Relaxed surfaces of Ni8Pt (I4/mmm)

Miller indices refer to the conventional cell with roughly a = 7.6 Å, c = 3.6 Å. A slab's termination, or an adsorbate's site, needn't be the most stable one. Unless it was free, the lattice is the bulk crystal's, which may come from another functional.

A (301) slab (40 Ni and 5 Pt atoms, net moment 30.3 μB), relaxed in RPBE:
45
Lattice="7.6695 0 0 3.8347 6.6432 0 0 0 22.6242" pbc="T T F"
Pt 3.835 0.732 7.096
Ni 1.249 0.743 7.187
Ni 6.421 0.743 7.187
Ni 2.502 2.957 7.156
Ni 5.167 2.957 7.156
Ni 7.669 2.952 7.199
Ni 6.385 5.138 7.191
Ni 8.954 5.138 7.191
Ni 3.835 5.202 7.166
Ni 2.533 1.451 9.248
Ni 5.137 1.451 9.248
Ni 7.669 1.496 9.203
Pt 3.835 3.687 9.229
Ni 6.424 3.693 9.231
Ni 8.914 3.693 9.231
Ni 5.152 5.922 9.205
Ni 7.669 5.893 9.246
Ni 10.187 5.922 9.205
Pt 0 0 11.312
Ni 2.591 0 11.312
Ni 5.079 0 11.312
Ni 1.313 2.232 11.283
Ni 3.835 2.191 11.341
Ni 6.357 2.232 11.283
Ni 5.148 4.411 11.342
Ni 10.191 4.411 11.342
Ni 7.669 4.452 11.283
Ni 1.317 0.721 13.42
Ni 6.352 0.721 13.42
Ni 3.835 0.75 13.379
Ni 2.59 2.951 13.393
Ni 5.08 2.951 13.393
Pt 7.669 2.956 13.396
Ni 3.835 5.147 13.421
Ni 6.367 5.192 13.376
Ni 8.972 5.192 13.376
Ni 2.55 1.505 15.433
Ni 5.119 1.505 15.433
Ni 3.835 3.691 15.425
Ni 5.083 5.901 15.437
Ni 10.256 5.901 15.437
Ni 7.669 1.441 15.459
Ni 6.337 3.686 15.468
Ni 9.002 3.686 15.468
Pt 7.669 5.911 15.528

A (301) slab with H added as an adsorbate (1 H, 40 Ni and 5 Pt atoms, net moment 30.4 μB), relaxed in RPBE with the first 27 atoms held:
46
Lattice="7.6695 0 0 3.8347 6.6432 0 0 0 22.6242" pbc="T T F"
Pt 3.835 0.732 5.846
Ni 1.249 0.743 5.937
Ni 6.421 0.743 5.937
Ni 2.502 2.957 5.906
Ni 5.167 2.957 5.906
Ni 7.669 2.952 5.949
Ni 6.385 5.138 5.941
Ni 8.954 5.138 5.941
Ni 3.835 5.202 5.916
Ni 2.533 1.451 7.998
Ni 5.137 1.451 7.998
Ni 7.669 1.496 7.953
Pt 3.835 3.687 7.979
Ni 6.424 3.693 7.981
Ni 8.914 3.693 7.981
Ni 5.152 5.922 7.955
Ni 7.669 5.893 7.996
Ni 10.187 5.922 7.955
Ni 1.313 2.232 10.033
Ni 6.357 2.232 10.033
Ni 7.669 4.452 10.033
Pt 0 0 10.062
Ni 2.591 0 10.062
Ni 5.079 0 10.062
Ni 3.835 2.191 10.091
Ni 5.148 4.411 10.092
Ni 10.191 4.411 10.092
Ni 3.835 0.75 12.122
Ni 2.589 2.953 12.139
Ni 5.081 2.953 12.139
Pt 7.669 2.951 12.148
Ni 6.362 5.192 12.131
Ni 8.977 5.192 12.131
Ni 1.318 0.72 12.162
Ni 6.351 0.72 12.162
Ni 3.835 5.151 12.168
Ni 2.563 1.514 14.172
Ni 5.106 1.514 14.172
Ni 7.669 1.456 14.221
Ni 3.835 3.682 14.165
Ni 6.335 3.692 14.21
Ni 9.004 3.692 14.21
Ni 5.093 5.901 14.219
Ni 10.246 5.901 14.219
Pt 7.669 5.914 14.266
H 3.835 6.636 15.114

A (301) slab with H added as an adsorbate (1 H, 40 Ni and 5 Pt atoms, net moment 30.5 μB), relaxed in RPBE with the first 27 atoms held:
46
Lattice="7.6695 0 0 3.8347 6.6432 0 0 0 22.6242" pbc="T T F"
Pt 3.835 0.732 5.846
Ni 1.249 0.743 5.937
Ni 6.421 0.743 5.937
Ni 2.502 2.957 5.906
Ni 5.167 2.957 5.906
Ni 7.669 2.952 5.949
Ni 6.385 5.138 5.941
Ni 8.954 5.138 5.941
Ni 3.835 5.202 5.916
Ni 2.533 1.451 7.998
Ni 5.137 1.451 7.998
Ni 7.669 1.496 7.953
Pt 3.835 3.687 7.979
Ni 6.424 3.693 7.981
Ni 8.914 3.693 7.981
Ni 5.152 5.922 7.955
Ni 7.669 5.893 7.996
Ni 10.187 5.922 7.955
Ni 1.313 2.232 10.033
Ni 6.357 2.232 10.033
Ni 7.669 4.452 10.033
Pt 0 0 10.062
Ni 2.591 0 10.062
Ni 5.079 0 10.062
Ni 3.835 2.191 10.091
Ni 5.148 4.411 10.092
Ni 10.191 4.411 10.092
Ni 3.832 0.752 12.126
Ni 2.59 2.948 12.132
Ni 5.078 2.953 12.145
Pt 7.673 2.958 12.145
Ni 6.365 5.191 12.118
Ni 8.974 5.189 12.123
Ni 1.319 0.723 12.17
Ni 6.355 0.722 12.169
Ni 3.835 5.144 12.172
Ni 7.658 1.432 14.2
Ni 2.555 1.5 14.22
Ni 5.132 1.495 14.175
Ni 3.833 3.691 14.203
Ni 6.333 3.69 14.208
Ni 8.991 3.689 14.25
Ni 5.084 5.898 14.178
Ni 10.251 5.915 14.18
Pt 7.664 5.908 14.26
H 2.571 2.954 15.129

A (301) slab with H added as an adsorbate (1 H, 40 Ni and 5 Pt atoms, net moment 30.2 μB), relaxed in RPBE with the first 27 atoms held:
46
Lattice="7.6695 0 0 3.8347 6.6432 0 0 0 22.6242" pbc="T T F"
Pt 3.835 0.732 5.846
Ni 1.249 0.743 5.937
Ni 6.421 0.743 5.937
Ni 2.502 2.957 5.906
Ni 5.167 2.957 5.906
Ni 7.669 2.952 5.949
Ni 6.385 5.138 5.941
Ni 8.954 5.138 5.941
Ni 3.835 5.202 5.916
Ni 2.533 1.451 7.998
Ni 5.137 1.451 7.998
Ni 7.669 1.496 7.953
Pt 3.835 3.687 7.979
Ni 6.424 3.693 7.981
Ni 8.914 3.693 7.981
Ni 5.152 5.922 7.955
Ni 7.669 5.893 7.996
Ni 10.187 5.922 7.955
Ni 1.313 2.232 10.033
Ni 6.357 2.232 10.033
Ni 7.669 4.452 10.033
Pt 0 0 10.062
Ni 2.591 0 10.062
Ni 5.079 0 10.062
Ni 3.835 2.191 10.091
Ni 5.148 4.411 10.092
Ni 10.191 4.411 10.092
Ni 3.835 0.752 12.127
Ni 2.587 2.955 12.145
Ni 5.082 2.955 12.145
Pt 7.669 2.955 12.124
Ni 6.366 5.188 12.13
Ni 8.973 5.188 12.13
Ni 1.313 0.721 12.17
Ni 6.356 0.721 12.17
Ni 3.835 5.151 12.167
Ni 7.669 1.45 14.233
Ni 2.563 1.508 14.175
Ni 5.107 1.508 14.175
Ni 3.835 3.7 14.165
Ni 5.084 5.895 14.18
Ni 10.255 5.895 14.18
Ni 6.363 3.679 14.253
Ni 8.976 3.679 14.253
Pt 7.669 5.934 14.271
H 7.669 2.918 15.104

A (301) slab with O added as an adsorbate (40 Ni, 1 O and 5 Pt atoms, net moment 30.4 μB), relaxed in RPBE with the first 27 atoms held:
46
Lattice="7.6695 0 0 3.8347 6.6432 0 0 0 22.6242" pbc="T T F"
Pt 3.835 0.732 5.846
Ni 1.249 0.743 5.937
Ni 6.421 0.743 5.937
Ni 2.502 2.957 5.906
Ni 5.167 2.957 5.906
Ni 7.669 2.952 5.949
Ni 6.385 5.138 5.941
Ni 8.954 5.138 5.941
Ni 3.835 5.202 5.916
Ni 2.533 1.451 7.998
Ni 5.137 1.451 7.998
Ni 7.669 1.496 7.953
Pt 3.835 3.687 7.979
Ni 6.424 3.693 7.981
Ni 8.914 3.693 7.981
Ni 5.152 5.922 7.955
Ni 7.669 5.893 7.996
Ni 10.187 5.922 7.955
Ni 1.313 2.232 10.033
Ni 6.357 2.232 10.033
Ni 7.669 4.452 10.033
Pt 0 0 10.062
Ni 2.591 0 10.062
Ni 5.079 0 10.062
Ni 3.835 2.191 10.091
Ni 5.148 4.411 10.092
Ni 10.191 4.411 10.092
Ni 3.835 0.742 12.113
Ni 2.585 2.953 12.128
Ni 5.085 2.953 12.128
Ni 6.357 5.191 12.139
Ni 8.982 5.191 12.139
Ni 1.315 0.713 12.165
Ni 6.354 0.713 12.165
Pt 7.669 2.942 12.153
Ni 3.835 5.154 12.172
Ni 2.591 1.53 14.157
Ni 5.078 1.53 14.157
Ni 3.835 3.654 14.151
Ni 6.335 3.693 14.203
Ni 9.004 3.693 14.203
Ni 7.669 1.495 14.285
Ni 5.111 5.889 14.291
Pt 7.669 5.909 14.258
Ni 10.228 5.889 14.291
O 7.669 0.013 15.377

A (301) slab with O added as an adsorbate (40 Ni, 1 O and 5 Pt atoms, net moment 30.9 μB), relaxed in RPBE with the first 27 atoms held:
46
Lattice="7.6695 0 0 3.8347 6.6432 0 0 0 22.6242" pbc="T T F"
Pt 3.835 0.732 5.846
Ni 1.249 0.743 5.937
Ni 6.421 0.743 5.937
Ni 2.502 2.957 5.906
Ni 5.167 2.957 5.906
Ni 7.669 2.952 5.949
Ni 6.385 5.138 5.941
Ni 8.954 5.138 5.941
Ni 3.835 5.202 5.916
Ni 2.533 1.451 7.998
Ni 5.137 1.451 7.998
Ni 7.669 1.496 7.953
Pt 3.835 3.687 7.979
Ni 6.424 3.693 7.981
Ni 8.914 3.693 7.981
Ni 5.152 5.922 7.955
Ni 7.669 5.893 7.996
Ni 10.187 5.922 7.955
Ni 1.313 2.232 10.033
Ni 6.357 2.232 10.033
Ni 7.669 4.452 10.033
Pt 0 0 10.062
Ni 2.591 0 10.062
Ni 5.079 0 10.062
Ni 3.835 2.191 10.091
Ni 5.148 4.411 10.092
Ni 10.191 4.411 10.092
Ni 6.348 0.725 12.143
Ni 3.822 0.754 12.13
Ni 2.589 2.948 12.124
Ni 6.359 5.189 12.109
Ni 8.968 5.185 12.123
Ni 1.324 0.728 12.181
Ni 5.069 2.96 12.152
Pt 7.678 2.962 12.152
Ni 3.835 5.137 12.177
Ni 7.625 1.412 14.182
Ni 5.146 1.475 14.153
Ni 6.326 3.686 14.207
Ni 5.076 5.891 14.175
Ni 10.235 5.934 14.153
Ni 2.536 1.463 14.31
Ni 3.846 3.701 14.27
Ni 8.936 3.682 14.332
Pt 7.648 5.899 14.252
O 2.577 2.955 15.399
